Relaxed structures from a DFT study of interstitial H near the interface of Si3N4 on the polar faces of Al0.25Ga0.75N

They can include metastable forms and reference structures, such as a clean host or a free molecule. Learned potentials proposed many of the starting structures, and made any amorphous part.

A periodic cell (Al20Ga55H22N146Si50, charge +1), relaxed in HSE06:
293
Lattice="11.4786 0 0 -0.4415 11.4701 0 -0.3003 -0.2072 23.7841" pbc="T T T"
H 7.282 10.303 0.022
N 10.198 1.2 0.471
N 0.039 6.63 0.534
N 9.174 4.408 0.678
N 6.991 1.978 0.804
N 3.833 2.714 0.83
N 0.752 3.522 0.835
N 6.089 5.025 0.765
N 2.123 8.898 0.845
N 10.561 9.678 0.824
N 4.304 11.076 0.77
N 8.303 7.369 0.921
N 5.243 8.04 0.918
N 1.637 0.412 0.955
N 3.1 5.805 0.967
N 7.468 10.415 1.006
Ga 8.744 2.496 1.238
Al 0.406 1.675 1.348
Ga 10.137 7.855 1.329
Al 9.249 10.965 1.312
Ga 6.537 0.27 1.42
Ga 3.362 0.892 1.431
Ga 5.687 3.19 1.394
Ga 10.952 4.87 1.391
Ga 7.832 5.57 1.442
Ga 1.787 7.049 1.371
Al 0.837 10.186 1.419
Ga 2.58 4.092 1.454
Al 4.764 6.267 1.455
Ga 6.986 8.627 1.548
Ga 3.9 9.327 1.493
N 9.224 10.927 3.233
N 0.357 1.749 3.265
N 8.791 2.509 3.252
N 10.963 4.841 3.307
N 10.097 7.834 3.292
N 0.857 10.069 3.328
N 6.526 0.197 3.371
N 3.493 0.949 3.38
N 5.66 3.318 3.356
N 2.577 4.048 3.403
N 7.825 5.54 3.369
N 4.827 6.324 3.379
N 1.731 7.108 3.371
N 3.896 9.315 3.421
N 6.947 8.606 3.457
Ga 1.685 0.439 3.905
Ga 10.099 1.232 3.927
Ga 6.994 2.006 3.914
Ga 0.804 3.512 3.949
Ga 9.202 4.28 3.943
Al 3.04 5.824 3.912
Ga 10.543 9.638 3.926
Ga 3.904 2.748 3.982
Al 6.087 5.05 3.973
Ga -0.036 6.605 3.983
Ga 8.328 7.334 3.977
Al 5.214 8.073 4.015
Al 2.137 8.849 3.992
Ga 7.451 10.427 3.966
Ga 4.342 11.137 4.028
N 2.997 5.835 5.848
N 1.692 0.448 5.885
N 10.1 1.209 5.881
N 6.981 1.948 5.893
N 3.897 2.74 5.929
N 0.779 3.529 5.905
N 9.253 4.287 5.904
N 6.106 5.035 5.865
N -0.037 6.555 5.937
N 8.328 7.346 5.92
N 5.19 8.12 5.9
N 2.161 8.845 5.896
N 10.53 9.633 5.884
N 7.419 10.442 5.925
N 4.364 11.12 5.983
Al 6.542 0.203 6.519
Ga 0.385 1.725 6.539
Ga 8.759 2.471 6.478
Ga 5.667 3.25 6.527
Ga 2.57 4.039 6.503
Al 10.997 4.793 6.491
Ga 7.871 5.545 6.493
Ga 4.77 6.312 6.51
Al 1.716 7.088 6.478
Ga 10.102 7.859 6.538
Ga 6.973 8.632 6.506
Al 3.889 9.358 6.515
Ga 0.826 10.135 6.537
Ga 9.21 10.902 6.531
Ga 3.449 0.954 6.552
N 6.53 0.208 8.43
N 8.758 2.46 8.424
N 11.023 4.777 8.386
N 7.84 5.515 8.448
N 1.714 7.089 8.374
N 3.913 9.323 8.411
N 3.417 0.99 8.521
N 0.415 1.686 8.518
N 5.633 3.28 8.499
N 2.616 3.994 8.47
N 4.824 6.305 8.484
N 10.078 7.885 8.495
N 6.942 8.608 8.464
N 0.832 10.175 8.516
N 9.209 10.895 8.488
Ga 9.241 4.254 8.91
Ga -0.047 6.589 9.011
Ga 8.29 7.32 9.04
Al 5.21 8.086 9.018
Ga 10.092 1.21 9.092
Ga 6.979 1.989 9.072
Al 3.897 2.745 9.091
Ga 0.857 3.494 9.108
Al 6.11 5.026 9.054
Ga 3.004 5.802 9.059
Ga 2.144 8.85 9.097
Ga 7.423 10.405 9.062
Ga 4.304 11.127 9.054
Al 1.712 0.436 9.155
Ga 10.549 9.672 9.185
N 9.353 4.195 10.853
N -0.05 6.634 10.944
N 5.186 8.091 10.917
N 10.069 1.281 11.042
N 3.898 2.751 10.996
N 6.054 5.012 10.968
H 8.776 5.014 10.976
N 2.891 5.83 11.017
N 8.268 7.35 10.97
N 7.423 10.447 11.036
N 4.259 11.048 11.001
N 1.675 0.43 11.082
N 7.033 1.994 11.05
N 0.848 3.466 11.118
N 2.162 8.802 11.072
N 10.532 9.726 11.211
Ga 11.057 4.846 11.533
Ga 4.644 6.301 11.533
Ga 6.949 8.68 11.544
Ga 6.449 0.187 11.59
Al 0.355 1.688 11.639
Al 8.78 2.535 11.575
Ga 5.649 3.208 11.635
Ga 10.059 7.873 11.611
Al 3.901 9.278 11.597
Ga 3.458 0.953 11.7
Al 1.629 7.084 11.668
Ga 2.609 4.033 11.779
Ga 9.135 11.022 11.755
Ga 0.921 10.104 11.866
Ga 7.315 5.984 11.965
H 0.227 1.504 13.218
H 3.689 1.118 13.28
N 6.1 0.04 13.425
N 8.924 2.959 13.365
N 10.79 5.198 13.443
N 5.071 6.097 13.413
N 6.981 8.231 13.418
N 1.384 7.154 13.544
N 9.993 7.816 13.504
N 2.962 4.31 13.649
N 8.076 5.789 13.627
N 4.049 8.683 13.551
N 5.575 3.143 13.725
N 9.021 0.016 13.806
N 1.565 9.829 13.811
H 6.55 3.381 13.939
H -0.033 4.53 13.891
Si 9.166 4.558 13.939
Si 5.477 7.626 14.047
H 4.25 9.614 13.95
Si -0.214 6.84 14.124
Si 8.422 7.458 14.069
Si 4.561 4.653 14.211
H 0.469 2.65 14.307
Si 2.369 8.348 14.319
H 9.32 11 14.363
Si 5.607 1.36 14.465
Si 6.958 11.22 14.496
Si 8.845 1.744 14.568
N 0.566 3.407 14.993
Si 2.185 3.925 15.12
Si 0.9 10.61 15.11
N 7.266 1.41 15.151
N 1.529 0.813 15.37
N 10.677 10.654 15.532
N 9.226 4.305 15.599
N 10.117 1.846 15.748
N 3.378 2.756 15.691
N 5.69 7.669 15.749
N 8.472 7.912 15.741
N 4.659 0.486 15.768
N 6.579 10.193 15.778
N 4.702 4.853 15.935
N -0.393 6.794 15.869
Si 10.641 3.46 16.032
N 2.807 8.052 16.002
Si -0.092 0.81 16.134
Si 3.023 1.197 16.137
H 9.043 5.09 16.209
N 1.947 5.27 16.245
Si 7.026 8.616 16.311
Si 4.37 7.942 16.748
N 1.288 10.032 16.744
Si 4.535 3.359 16.837
Si 9.816 7.6 16.77
Si 5.264 10.882 16.782
H 6.423 2.077 16.933
Si 0.493 5.758 17.012
Si 3.438 5.41 17.054
Si -0.36 10.21 17.156
N 4.239 9.587 17.37
N 11.081 4.22 17.47
Si 2.507 9.171 17.452
N 5.688 2.376 17.576
H 6.818 6.063 17.695
N 2.586 1.378 17.777
N 10.311 8.927 17.801
N -0.142 0.327 17.856
N 9.405 6.439 17.946
N 4.057 6.716 17.948
N 6.836 0.135 18.031
N 3.495 4.02 18.049
N 7.071 8.787 18.014
H 2.035 0.639 18.186
N 0.605 6.758 18.438
H 8.722 2.162 18.582
Si 7.933 6.004 18.656
Si 7.363 10.38 18.74
Si 2.68 2.744 18.795
Si 10.066 3.901 18.909
Si 5.891 1.297 19.013
N 9.657 2.222 18.97
N 8.361 4.442 19.203
Si 10.572 6.524 19.235
N 2.107 8.856 19.183
Si 10.366 0.697 19.276
N 8.976 10.686 19.351
Si 10.109 9.311 19.5
Si 6.5 8.138 19.578
Si 4.276 6.29 19.675
N 4.979 -0.06 19.809
N 1.315 3.043 19.828
Si 1.604 7.275 19.79
N 10.939 4.988 19.933
N 3.837 2.296 19.957
N 5.424 4.916 20.025
N 2.566 5.872 20.122
N 7.498 6.873 20.102
N 4.893 7.937 20.121
N 6.405 2.495 20.224
N 9.896 7.785 20.173
N 6.641 9.766 20.176
N 2.14 0.331 20.35
Si 7.108 4.067 20.297
N -0.025 9.901 20.446
Si 1.719 10.075 20.425
Si 1.133 4.668 20.472
Si 4.9 3.376 20.612
Si 3.773 0.739 20.651
Si 4.783 9.751 20.656
Si 1.131 1.608 20.905
N 10.992 0.945 20.995
H -0.38 10.715 20.962
Si 8.692 7.382 21.325
N 0.696 7.367 21.397
H 0.152 8.228 21.351
N 3.139 9.898 21.517
Si 7.262 10.101 21.774
N 8.374 0.284 22.017
N 7.346 4.332 22.035
N 0.776 4.833 22.183
N 9.545 6.034 22.212
N 8.2 8.75 22.179
H 7.568 0.836 22.326
N 4.067 0.947 22.328
N 4.505 3.648 22.265
N 5.53 10.156 22.256
Si 9.812 1.259 22.376
N 1.668 2.301 22.394
N 10.108 3.039 22.382
H 5.457 6.143 22.396
Si -0.168 6.241 22.494
Si 8.957 4.409 22.689
Si 5.76 4.754 22.794
Si 4.05 10.834 22.805
Si 3.42 2.416 22.895
Si 0.368 3.353 22.895
H 1.892 8.679 23.609
H 10.213 9.453 23.586
H 7.945 7.322 23.696
H 4.975 7.882 23.683

A periodic cell (Al20Ga55H22N146Si50, charge +1), relaxed in HSE06:
293
Lattice="11.4786 0 0 -0.4415 11.4701 0 -0.3003 -0.2072 23.7841" pbc="T T T"
H 7.31 10.307 0.022
N 10.201 1.2 0.472
N 0.042 6.632 0.533
N 9.177 4.409 0.677
N 6.996 1.98 0.801
N 3.836 2.714 0.83
N 0.753 3.523 0.835
N 6.093 5.026 0.763
N 2.129 8.899 0.845
N 10.568 9.68 0.828
N 4.308 11.077 0.77
N 8.311 7.373 0.922
N 5.251 8.042 0.915
N 1.642 0.415 0.959
N 3.105 5.807 0.97
N 7.477 10.419 1.01
Ga 8.748 2.497 1.237
Al 0.41 1.677 1.349
Ga 10.145 7.857 1.333
Al 9.257 10.969 1.318
Ga 6.543 0.272 1.416
Ga 3.369 0.893 1.432
Ga 5.692 3.191 1.392
Ga 10.955 4.873 1.39
Ga 7.837 5.574 1.438
Ga 1.791 7.051 1.369
Al 0.844 10.188 1.419
Ga 2.583 4.093 1.451
Al 4.771 6.269 1.451
Ga 6.994 8.63 1.546
Ga 3.907 9.328 1.492
N 8.799 2.512 3.25
N 9.235 10.934 3.238
N 0.364 1.751 3.268
N 10.971 4.844 3.307
N 10.11 7.839 3.297
N 0.867 10.073 3.329
N 6.535 0.202 3.368
N 3.503 0.952 3.38
N 5.67 3.321 3.354
N 2.584 4.049 3.398
N 7.834 5.547 3.365
N 4.838 6.328 3.374
N 1.74 7.111 3.372
N 3.907 9.319 3.419
N 6.958 8.611 3.457
Ga 1.695 0.444 3.903
Ga 10.105 1.24 3.934
Ga 7.005 2.01 3.917
Ga 0.813 3.515 3.948
Ga 9.207 4.284 3.938
Al 3.053 5.824 3.901
Ga 10.554 9.644 3.927
Ga 3.913 2.752 3.979
Al 6.099 5.054 3.97
Ga -0.025 6.604 3.986
Ga 8.339 7.339 3.976
Al 5.225 8.076 4.011
Al 2.149 8.853 3.987
Ga 7.461 10.433 3.965
Ga 4.354 11.141 4.027
N 3.018 5.834 5.835
N 1.707 0.453 5.884
N 10.106 1.223 5.892
N 6.997 1.954 5.896
N 3.909 2.746 5.925
N 0.791 3.531 5.905
N 9.257 4.295 5.893
N 6.124 5.041 5.86
N -0.018 6.55 5.947
N 8.349 7.359 5.921
N 5.205 8.126 5.896
N 2.177 8.851 5.891
N 10.545 9.645 5.888
N 7.432 10.452 5.923
N 4.38 11.126 5.983
Al 6.557 0.211 6.523
Ga 3.465 0.961 6.55
Ga 0.398 1.728 6.538
Ga 8.768 2.495 6.499
Ga 5.681 3.256 6.522
Ga 2.583 4.045 6.503
Al 10.993 4.778 6.49
Ga 7.887 5.556 6.494
Ga 4.788 6.314 6.503
Al 1.748 7.088 6.46
Ga 10.127 7.868 6.527
Ga 6.986 8.643 6.499
Al 3.906 9.363 6.513
Ga 0.845 10.142 6.532
Ga 9.218 10.914 6.534
N 6.547 0.214 8.435
N 8.765 2.501 8.447
N 11.007 4.747 8.385
N 7.85 5.563 8.444
N 1.767 7.087 8.353
N 3.931 9.326 8.409
N 3.437 0.997 8.518
N 0.43 1.682 8.515
N 5.648 3.287 8.486
N 2.626 4 8.472
N 4.846 6.31 8.47
N 10.142 7.889 8.498
N 6.961 8.625 8.456
N 0.857 10.18 8.517
N 9.22 10.908 8.496
Ga 0.015 6.547 8.907
Ga 9.215 4.305 9.012
Al 6.125 5.033 9.044
Ga 8.334 7.368 9.009
Al 5.229 8.085 9.012
Ga 10.097 1.238 9.086
Ga 6.989 1.998 9.08
Al 3.916 2.753 9.089
Ga 0.867 3.487 9.107
Ga 3.048 5.801 9.076
Ga 2.164 8.849 9.092
Ga 7.433 10.412 9.081
Ga 4.32 11.131 9.053
Al 1.735 0.444 9.152
Ga 10.574 9.694 9.166
N 9.211 4.332 10.946
N 6.153 5.011 10.944
N 0.115 6.44 10.853
N 8.341 7.425 10.941
N 5.19 8.081 10.906
N 10.071 1.344 11.031
N 3.925 2.763 10.992
N 2.978 5.829 11.029
H 10.677 6.838 11.009
N 4.266 11.041 10.998
N 1.708 0.436 11.076
N 7.044 1.984 11.057
N 0.865 3.432 11.118
N 2.162 8.794 11.07
N 7.43 10.419 11.059
N 10.559 9.872 11.22
Ga 11.005 4.718 11.549
Ga 6.452 0.18 11.594
Al 0.373 1.67 11.638
Al 8.776 2.603 11.566
Ga 5.682 3.235 11.629
Ga 7.877 5.631 11.589
Ga 4.79 6.261 11.556
Ga 6.909 8.618 11.572
Al 3.911 9.265 11.592
Ga 3.489 0.97 11.695
Al 1.709 7.06 11.686
Ga 2.63 4.039 11.778
Ga 9.766 8.32 11.815
Ga 9.083 11.149 11.775
Ga 0.979 10.135 11.885
H 0.222 1.45 13.213
H 3.698 1.124 13.278
N 6.092 0.035 13.427
N 8.945 2.951 13.374
N 10.791 5.207 13.438
N 8.063 5.756 13.503
N 4.999 6.104 13.454
N 1.365 7.173 13.534
N 6.956 8.263 13.453
N 4.036 8.692 13.546
N 9.944 7.82 13.554
N 5.567 3.145 13.73
N 2.942 4.284 13.653
N 9.014 0.022 13.806
N 1.558 9.84 13.814
H -0.029 4.553 13.903
Si 9.15 4.563 13.932
H 4.244 9.624 13.939
H 6.534 3.401 13.953
Si 5.456 7.615 14.049
Si -0.225 6.839 14.117
Si 8.333 7.376 14.06
Si 4.541 4.653 14.219
H 0.444 2.647 14.305
Si 2.366 8.357 14.319
H 9.317 11.006 14.359
Si 5.6 1.363 14.461
Si 6.946 11.21 14.498
Si 8.834 1.745 14.574
N 0.543 3.403 14.989
Si 2.167 3.91 15.121
Si 0.884 10.615 15.113
N 7.258 1.404 15.152
N 1.515 0.814 15.38
N 10.658 10.659 15.525
N 9.205 4.32 15.594
N 3.361 2.75 15.701
N 8.427 7.835 15.74
N 4.651 0.483 15.767
N 10.098 1.846 15.763
N 5.664 7.666 15.754
N 6.578 10.188 15.787
N 4.688 4.843 15.947
N -0.408 6.787 15.859
Si 10.617 3.463 16.028
N 2.788 8.053 16
Si -0.107 0.812 16.143
Si 3.015 1.19 16.144
H 9.027 5.099 16.212
N 1.932 5.262 16.243
Si 7.006 8.598 16.306
N 1.264 10.022 16.741
Si 4.521 3.352 16.844
Si 9.789 7.579 16.76
Si 4.349 7.938 16.75
Si 5.256 10.877 16.782
H 6.408 2.071 16.936
Si 0.48 5.753 17.008
Si 3.423 5.401 17.056
Si -0.386 10.201 17.148
Si 2.49 9.171 17.45
N 4.221 9.586 17.369
N 11.065 4.217 17.467
N 5.673 2.368 17.581
H 6.805 6.053 17.698
N 2.578 1.366 17.785
N 10.278 8.917 17.785
N -0.158 0.315 17.858
N 9.396 6.425 17.947
N 6.827 0.129 18.032
N 4.033 6.711 17.95
N 7.059 8.779 18.012
N 3.478 4.013 18.056
H 2.028 0.626 18.193
N 0.593 6.755 18.433
H 8.721 2.153 18.568
Si 7.922 5.995 18.657
Si 7.351 10.371 18.737
Si 2.666 2.736 18.799
Si 10.056 3.895 18.91
Si 5.884 1.289 19.015
N 9.648 2.215 18.976
N 8.351 4.432 19.203
Si 10.563 6.517 19.233
N 2.097 8.852 19.181
Si 10.355 0.689 19.279
N 8.964 10.679 19.351
Si 10.094 9.303 19.49
Si 6.491 8.13 19.576
Si 4.263 6.283 19.674
N 4.969 -0.065 19.811
N 1.299 3.035 19.83
Si 1.594 7.27 19.785
N 10.931 4.983 19.931
N 3.82 2.293 19.968
N 5.415 4.911 20.024
N 2.553 5.866 20.122
N 7.49 6.866 20.103
N 4.883 7.93 20.119
N 6.393 2.489 20.226
N 9.886 7.779 20.168
N 6.631 9.759 20.175
Si 7.1 4.057 20.298
N 2.131 0.324 20.355
N -0.037 9.895 20.433
Si 1.709 10.068 20.425
Si 1.124 4.663 20.471
Si 4.889 3.372 20.612
Si 3.764 0.733 20.654
Si 4.774 9.744 20.655
Si 1.122 1.603 20.908
N 10.983 0.937 20.998
H -0.394 10.707 20.951
Si 8.685 7.378 21.323
H 0.14 8.224 21.344
N 0.687 7.365 21.393
N 3.131 9.892 21.518
Si 7.254 10.095 21.772
N 8.368 0.278 22.021
N 7.343 4.326 22.034
N 0.77 4.831 22.183
N 9.541 6.032 22.212
N 8.193 8.745 22.178
H 7.563 0.83 22.333
N 4.061 0.942 22.33
N 4.502 3.646 22.266
N 5.523 10.149 22.256
Si 9.807 1.255 22.377
N 1.663 2.298 22.396
N 10.105 3.035 22.382
H 5.456 6.14 22.393
Si -0.172 6.24 22.492
Si 8.955 4.406 22.687
Si 5.759 4.751 22.792
Si 4.046 10.83 22.805
Si 3.418 2.413 22.894
Si 0.364 3.35 22.895
H 1.898 8.682 23.609
H 10.219 9.456 23.59
H 7.956 7.331 23.697
H 4.984 7.888 23.68

A periodic cell (Al20Ga55H22N146Si50, net moment 1 μB), relaxed in HSE06:
293
Lattice="11.4786 0 0 -0.4415 11.4701 0 -0.3003 -0.2072 23.7841" pbc="T T T"
H 7.32 10.3 0.015
N 10.204 1.195 0.467
N 0.043 6.626 0.53
N 9.178 4.404 0.673
N 6.999 1.975 0.791
N 3.837 2.71 0.827
N 0.755 3.518 0.832
N 6.096 5.02 0.759
N 2.133 8.892 0.834
N 10.572 9.675 0.82
N 4.31 11.072 0.765
N 1.645 0.409 0.947
N 8.314 7.366 0.916
N 5.255 8.035 0.905
N 3.109 5.8 0.955
N 7.481 10.414 1.003
Ga 8.75 2.492 1.238
Al 0.413 1.671 1.346
Ga 10.149 7.852 1.33
Al 9.262 10.963 1.315
Ga 6.547 0.267 1.412
Ga 3.37 0.889 1.428
Ga 5.695 3.184 1.39
Ga 10.956 4.866 1.39
Ga 7.84 5.567 1.437
Al 4.773 6.262 1.447
Ga 1.796 7.043 1.363
Al 0.849 10.182 1.413
Ga 2.586 4.089 1.45
Ga 6.997 8.624 1.539
Ga 3.912 9.322 1.483
N 8.805 2.506 3.244
N 9.242 10.928 3.23
N 0.369 1.746 3.261
N 5.676 3.315 3.349
N 10.975 4.835 3.303
N 10.117 7.831 3.288
N 0.876 10.066 3.319
N 6.542 0.197 3.36
N 3.508 0.948 3.372
N 2.588 4.044 3.395
N 7.84 5.538 3.359
N 4.843 6.319 3.366
N 1.748 7.101 3.36
N 6.964 8.604 3.445
N 3.915 9.311 3.407
Ga 1.701 0.44 3.902
Ga 10.111 1.233 3.934
Ga 7.012 2.005 3.918
Ga 9.213 4.276 3.945
Al 3.058 5.817 3.906
Ga 10.562 9.637 3.923
Ga 3.919 2.747 3.979
Ga 0.817 3.507 3.953
Al 6.105 5.048 3.97
Ga -0.017 6.595 3.982
Ga 8.345 7.332 3.97
Al 5.232 8.069 4.005
Al 2.157 8.843 3.98
Ga 7.467 10.426 3.962
Ga 4.359 11.134 4.021
N 3.025 5.825 5.832
N 1.715 0.453 5.872
N 10.113 1.213 5.885
N 7.007 1.951 5.89
N 3.918 2.741 5.92
N 0.796 3.521 5.906
N 9.265 4.286 5.895
N 6.134 5.035 5.856
N -0.006 6.536 5.932
N 8.356 7.349 5.904
N 5.214 8.117 5.884
N 2.192 8.836 5.876
N 10.558 9.635 5.874
N 7.439 10.444 5.912
N 4.385 11.119 5.969
Al 6.563 0.207 6.515
Ga 0.4 1.716 6.548
Ga 8.78 2.483 6.511
Ga 5.69 3.252 6.527
Ga 2.588 4.036 6.509
Al 11.001 4.772 6.501
Ga 7.898 5.553 6.504
Ga 4.797 6.309 6.505
Al 1.754 7.078 6.464
Ga 10.136 7.852 6.516
Ga 6.998 8.632 6.498
Al 3.918 9.355 6.509
Ga 0.865 10.134 6.518
Ga 9.229 10.901 6.535
Ga 3.473 0.955 6.55
N 6.547 0.22 8.413
N 11.015 4.742 8.393
N 7.864 5.558 8.446
N 1.77 7.075 8.352
N 6.973 8.613 8.441
N 3.953 9.321 8.399
N 3.448 0.997 8.511
N 0.429 1.667 8.521
N 8.779 2.483 8.455
N 5.657 3.287 8.486
N 2.63 3.99 8.471
N 4.854 6.305 8.465
N 10.151 7.865 8.459
N 0.902 10.177 8.474
N 9.234 10.88 8.484
Ga 0.011 6.548 8.944
Ga 9.222 4.292 9.027
Al 6.14 5.034 9.05
Ga 8.358 7.373 9.037
Al 5.247 8.08 9.015
Al 1.747 0.434 9.149
Ga 10.099 1.197 9.119
Ga 6.997 1.992 9.087
Al 3.924 2.751 9.091
Ga 0.866 3.475 9.117
Ga 3.055 5.794 9.078
Ga 2.187 8.838 9.088
Ga 10.622 9.654 9.133
Ga 7.431 10.408 9.065
Ga 4.33 11.127 9.054
N 6.172 5.018 10.944
N 0.149 6.443 10.871
N 5.204 8.073 10.905
N 3.933 2.766 10.991
N 9.212 4.311 10.957
N 3.007 5.806 11.027
N 8.352 7.45 10.955
N 7.35 10.444 11.007
N 4.255 11.047 11
N 1.729 0.444 11.072
N 10.055 1.276 11.066
N 7.04 1.992 11.06
N 0.85 3.426 11.12
N 2.225 8.767 11.058
N 10.762 9.768 11.059
H 10.866 7.039 11.161
Ga 10.999 4.748 11.54
Ga 6.435 0.196 11.598
Al 0.362 1.645 11.642
Al 8.783 2.573 11.589
Ga 5.69 3.251 11.626
Ga 7.905 5.658 11.586
Ga 4.811 6.26 11.553
Ga 6.923 8.632 11.572
Al 3.941 9.261 11.59
Ga 3.491 0.978 11.693
Al 1.748 7.043 11.681
Ga 2.622 4.028 11.773
Ga 1.024 10.105 11.835
Ga 9.048 11.04 11.828
Ga 9.65 8.569 11.929
H 0.248 1.473 13.224
H 3.724 1.154 13.286
N 6.07 0.057 13.436
N 8.921 2.95 13.398
N 10.792 5.191 13.442
N 8.057 5.754 13.509
N 4.984 6.105 13.457
N 1.381 7.163 13.534
N 6.95 8.255 13.461
N 9.956 7.786 13.564
N 4.043 8.694 13.553
N 5.548 3.161 13.722
N 2.929 4.275 13.655
N 1.562 9.838 13.811
N 8.954 0.086 13.893
H -0.033 4.529 13.896
Si 9.144 4.563 13.934
H 4.251 9.626 13.944
H 6.514 3.407 13.957
Si -0.218 6.826 14.107
Si 8.343 7.375 14.056
Si 5.457 7.611 14.051
Si 4.528 4.654 14.213
H 0.431 2.642 14.31
Si 2.368 8.357 14.314
H 9.264 11.036 14.386
Si 5.548 1.379 14.456
Si 6.907 11.247 14.532
Si 8.787 1.765 14.62
N 0.536 3.389 15.006
Si 2.158 3.902 15.122
Si 0.873 10.612 15.102
N 7.189 1.443 15.191
N 1.498 0.812 15.386
N 10.649 10.656 15.529
N 9.201 4.326 15.601
N 3.354 2.74 15.705
N 8.421 7.839 15.744
N 4.619 0.469 15.778
N 10.072 1.854 15.801
N 5.658 7.659 15.761
N 6.546 10.19 15.795
N 4.678 4.836 15.947
N -0.404 6.781 15.862
Si 10.609 3.465 16.037
N 2.784 8.05 16.004
Si -0.126 0.811 16.14
Si 2.995 1.182 16.152
H 9.026 5.109 16.213
N 1.927 5.254 16.247
Si 6.998 8.601 16.299
N 1.26 10.023 16.739
Si 4.512 3.346 16.844
Si 9.788 7.578 16.751
Si 4.344 7.934 16.753
Si 5.231 10.873 16.787
H 6.38 2.054 16.92
Si 0.476 5.752 17.008
Si 3.418 5.397 17.054
Si -0.388 10.2 17.145
Si 2.481 9.166 17.445
N 4.211 9.579 17.386
N 11.06 4.218 17.476
N 5.661 2.36 17.584
H 6.799 6.054 17.699
N 2.558 1.366 17.793
N 10.28 8.914 17.786
N -0.165 0.311 17.862
N 9.392 6.428 17.947
N 6.821 0.125 18.036
N 4.027 6.705 17.953
N 7.054 8.777 18.011
N 3.472 4.011 18.06
H 1.982 0.639 18.189
N 0.591 6.75 18.439
H 8.739 2.148 18.523
Si 7.919 5.996 18.653
Si 7.346 10.367 18.733
Si 2.655 2.737 18.801
Si 10.053 3.894 18.913
Si 5.886 1.286 19.011
N 9.64 2.213 18.987
N 8.345 4.432 19.201
Si 10.558 6.516 19.23
N 2.089 8.849 19.183
Si 10.349 0.685 19.279
N 8.958 10.674 19.354
Si 10.092 9.3 19.486
Si 6.486 8.128 19.572
Si 4.257 6.282 19.671
N 4.964 -0.061 19.81
N 1.286 3.035 19.83
Si 1.589 7.268 19.786
N 10.922 4.984 19.937
N 3.801 2.299 19.98
N 5.411 4.91 20.025
N 2.549 5.864 20.128
N 7.486 6.866 20.102
N 4.879 7.927 20.12
N 6.384 2.488 20.224
N 9.884 7.778 20.169
N 6.624 9.757 20.172
Si 7.095 4.055 20.294
N 2.125 0.321 20.36
N -0.041 9.892 20.437
Si 1.704 10.066 20.424
Si 1.116 4.662 20.471
Si 4.882 3.372 20.61
Si 3.757 0.736 20.652
Si 4.769 9.744 20.651
Si 1.117 1.601 20.908
N 10.979 0.934 20.999
H -0.399 10.704 20.954
Si 8.681 7.377 21.32
H 0.136 8.222 21.347
N 0.684 7.364 21.398
N 3.127 9.889 21.517
Si 7.25 10.094 21.767
N 8.365 0.277 22.021
N 7.343 4.321 22.031
N 0.766 4.829 22.183
N 9.537 6.031 22.213
N 8.188 8.744 22.175
H 7.562 0.825 22.345
N 4.059 0.939 22.329
N 4.502 3.644 22.266
N 5.52 10.148 22.252
Si 9.805 1.252 22.376
N 1.662 2.297 22.394
N 10.105 3.032 22.38
H 5.461 6.136 22.392
Si -0.176 6.238 22.492
Si 8.954 4.403 22.685
Si 5.76 4.746 22.79
Si 4.043 10.827 22.801
Si 3.417 2.411 22.892
Si 0.364 3.348 22.894
H 1.901 8.674 23.598
H 10.223 9.45 23.582
H 7.96 7.32 23.691
H 4.988 7.878 23.671
